Relaxed structures: TaWV2Se8

In TaWV2Se8, one V atom in 4 was replaced by Sc or Sb. All runs used one cell of 24 atoms, in which the atoms and the lattice relaxed.

TaWV2Se8 (Imm2), spin-polarized, relaxed in r2SCAN+D3(BJ):
{"group": "Imm2", "cell": {"a": 3.361, "b": 25.392, "c": 5.823}, "sites": [["Se", "4d", 0, 0.0642, 0.3379], ["Se", "4d", 0, 0.1882, 0.6685], ["Se", "4d", 0, 0.3118, 0.6689], ["Se", "4d", 0, 0.4334, 0.3326], ["Ta", "2a", 0, 0, 0.9935], ["V", "4d", 0, 0.2499, 0.002], ["W", "2b", 0, 0.5, 0.0088]]}

TaWV2Se8 (Imm2), spin-polarized, relaxed in rVV10:
{"group": "Imm2", "cell": {"a": 3.412, "b": 25.524, "c": 5.914}, "sites": [["Se", "4d", 0, 0.0653, 0.338], ["Se", "4d", 0, 0.1876, 0.6683], ["Se", "4d", 0, 0.3126, 0.6687], ["Se", "4d", 0, 0.4326, 0.3329], ["Ta", "2a", 0, 0, 0.9951], ["V", "4d", 0, 0.2499, 0.0018], ["W", "2b", 0, 0.5, 0.0077]]}

Sc substituting for V in TaWV2Se8 (Imm2), 1 in 4, spin-polarized, relaxed in r2SCAN+D3(BJ):
24
Lattice="-6.8156 0.0003 0.0001 -3.4079 -0.0024 5.9076 -1.7045 12.4725 -2.9591" pbc="T T T"
Se -6.819 10.797 -1.974
Se -3.408 10.805 -1.97
Se -5.034 4.616 -1.045
Se -1.783 4.62 -1.047
Se -5.033 7.846 -1.042
Se -1.783 7.842 -1.042
V -3.41 6.228 -0.083
W -6.817 12.47 -0.061
Ta -6.818 0.009 0.043
Ta -3.408 0.003 0.046
Sc -6.813 6.229 -0.02
Se -5.111 1.681 0.995
Se -1.707 1.685 0.993
Se -8.523 10.858 0.953
Se -5.111 10.86 0.955
Se -3.405 4.718 1.948
Se -3.406 7.75 1.943
Se -6.815 4.633 2.058
Se -6.816 7.837 2.051
W -1.706 0.001 2.896
V -8.484 6.235 2.974
V -5.142 6.236 2.968
Se -6.816 1.606 3.911
Se -3.41 1.616 3.909

Sc substituting for V in TaWV2Se8 (Imm2), 1 in 4, spin-polarized, relaxed in rVV10:
24
Lattice="-6.9184 0 0.0003 -3.4594 -0.0026 5.9985 -1.7296 12.582 -3.0046" pbc="T T T"
Se -6.921 10.875 -2.007
Se -3.458 10.896 -2.003
Se -5.111 4.649 -1.059
Se -1.807 4.65 -1.059
Se -5.109 7.922 -1.056
Se -1.808 7.922 -1.056
V -3.459 6.282 -0.063
W -6.916 12.577 -0.055
Ta -6.912 0.009 0.024
Ta -3.467 0.002 0.029
Sc -6.917 6.284 -0.012
Se -5.187 1.71 1.008
Se -1.733 1.704 1.006
Se -8.649 10.928 0.964
Se -5.189 10.928 0.967
Se -3.459 4.745 1.989
Se -3.459 7.835 1.983
Se -6.918 4.656 2.083
Se -6.918 7.926 2.075
W -1.734 0 2.959
V -8.607 6.291 3.013
V -5.23 6.292 3.012
Se -6.916 1.641 3.968
Se -3.464 1.655 3.966

Sb substituting for V in TaWV2Se8 (Imm2), 1 in 4, spin-polarized, relaxed in r2SCAN+D3(BJ):
24
Lattice="-6.8523 0.0006 0.0003 -3.4265 0.0035 5.9386 -1.7141 12.7551 -2.9626" pbc="T T T"
Se -6.855 11.087 -1.971
Se -3.426 11.096 -1.967
Se -5.027 4.733 -1.065
Se -1.825 4.735 -1.063
Se -5.028 8.014 -1.061
Se -1.825 8.012 -1.06
Ta -6.851 0.008 0.037
Ta -3.428 0.002 0.04
Sb -6.851 6.374 -0.006
V -3.427 6.373 -0.028
Se -5.137 1.675 0.996
Se -1.716 1.675 0.995
Se -8.568 11.148 0.969
Se -5.139 11.149 0.97
Se -3.427 4.846 1.974
Se -3.427 7.912 1.97
Se -6.854 4.739 2.103
Se -6.854 8.02 2.101
W -5.138 0.001 2.914
W -1.715 0.004 2.916
V -8.548 6.381 2.973
V -5.158 6.38 2.972
Se -6.851 1.608 3.927
Se -3.428 1.616 3.926
